Relaxed structures: CdSe/Hg0.5625Cd0.4375Se on GaSb(001)

Each layer is strained to the substrate's lattice, and an alloy is one quasirandom cell.

A superlattice of the two layers (Cd35Hg13Se48), relaxed in r2SCAN:
96
Lattice="8.6394 0 0 0 8.6394 0 0 0 36.9355" pbc="T T T"
Cd 0.001 4.324 0.758
Cd 4.32 4.324 0.76
Cd 0 8.637 0.755
Cd 4.32 8.636 0.758
Se 2.16 4.32 2.288
Se 6.481 4.321 2.291
Se 2.159 8.638 2.285
Se 6.481 8.638 2.288
Cd 2.16 2.159 3.818
Cd 6.48 2.159 3.819
Cd 2.16 6.48 3.819
Cd 6.48 6.48 3.822
Se 0.001 2.159 5.349
Se 4.32 2.159 5.349
Se 0.001 6.48 5.351
Se 4.319 6.48 5.351
Cd 0 0 6.882
Cd 4.32 0 6.882
Cd 0 4.319 6.881
Cd 4.32 4.319 6.881
Se 2.16 0 8.412
Se 6.48 -0.001 8.411
Se 2.16 4.319 8.411
Se 6.48 4.319 8.411
Cd 2.159 2.159 9.942
Cd 6.48 2.159 9.942
Cd 2.159 6.479 9.942
Cd 6.48 6.479 9.942
Se 0 2.158 11.473
Se 4.319 2.159 11.471
Se 0 6.479 11.474
Se 4.319 6.479 11.472
Cd 0 0 13.005
Cd 4.318 0 13.002
Cd 0 4.318 13.003
Cd 4.319 4.318 13.002
Se 2.161 0 14.535
Se 6.477 0.001 14.533
Se 2.16 4.317 14.534
Se 6.478 4.317 14.532
Cd 2.163 2.159 16.068
Cd 6.474 2.159 16.066
Cd 2.164 6.479 16.063
Cd 6.474 6.479 16.06
Se 4.319 2.171 17.6
Se 8.637 2.158 17.588
Se 4.32 6.463 17.595
Se 8.637 6.483 17.581
Cd 4.321 4.317 19.145
Hg 8.632 4.323 19.146
Hg 4.323 8.634 19.147
Hg 8.636 8.638 19.15
Se 2.17 4.338 20.686
Se 6.463 4.318 20.699
Se 2.16 8.632 20.708
Se 6.479 8.637 20.718
Hg 2.162 2.172 22.242
Cd 6.481 2.163 22.232
Cd 2.159 6.479 22.243
Cd 6.48 6.472 22.236
Se 4.338 2.173 23.786
Se 8.625 2.174 23.783
Se 4.32 6.46 23.768
Se 8.638 6.46 23.767
Cd 4.325 4.322 25.33
Cd 8.635 4.322 25.33
Hg 4.325 8.632 25.319
Hg 8.635 8.633 25.318
Se 2.161 4.318 26.848
Se 6.48 4.339 26.864
Se 2.161 8.639 26.872
Se 6.48 8.63 26.889
Hg 2.163 2.166 28.423
Hg 6.476 2.171 28.422
Hg 2.164 6.471 28.423
Cd 6.476 6.476 28.423
Se 0 2.163 29.979
Se 4.319 2.172 29.99
Se 4.334 6.465 29.975
Se 8.628 6.48 29.963
Cd 4.321 4.324 31.53
Hg 8.634 4.327 31.536
Hg 4.323 8.634 31.527
Hg 8.637 8.637 31.529
Se 2.172 4.338 33.074
Se 6.461 4.323 33.087
Se 2.16 8.629 33.085
Se 6.481 8.638 33.098
Hg 2.163 2.167 34.624
Cd 6.482 2.165 34.614
Cd 2.16 6.479 34.631
Cd 6.479 6.477 34.625
Se 4.339 2.16 36.171
Se 8.625 2.162 36.167
Se 4.32 6.48 36.16
Se 8.639 6.479 36.157
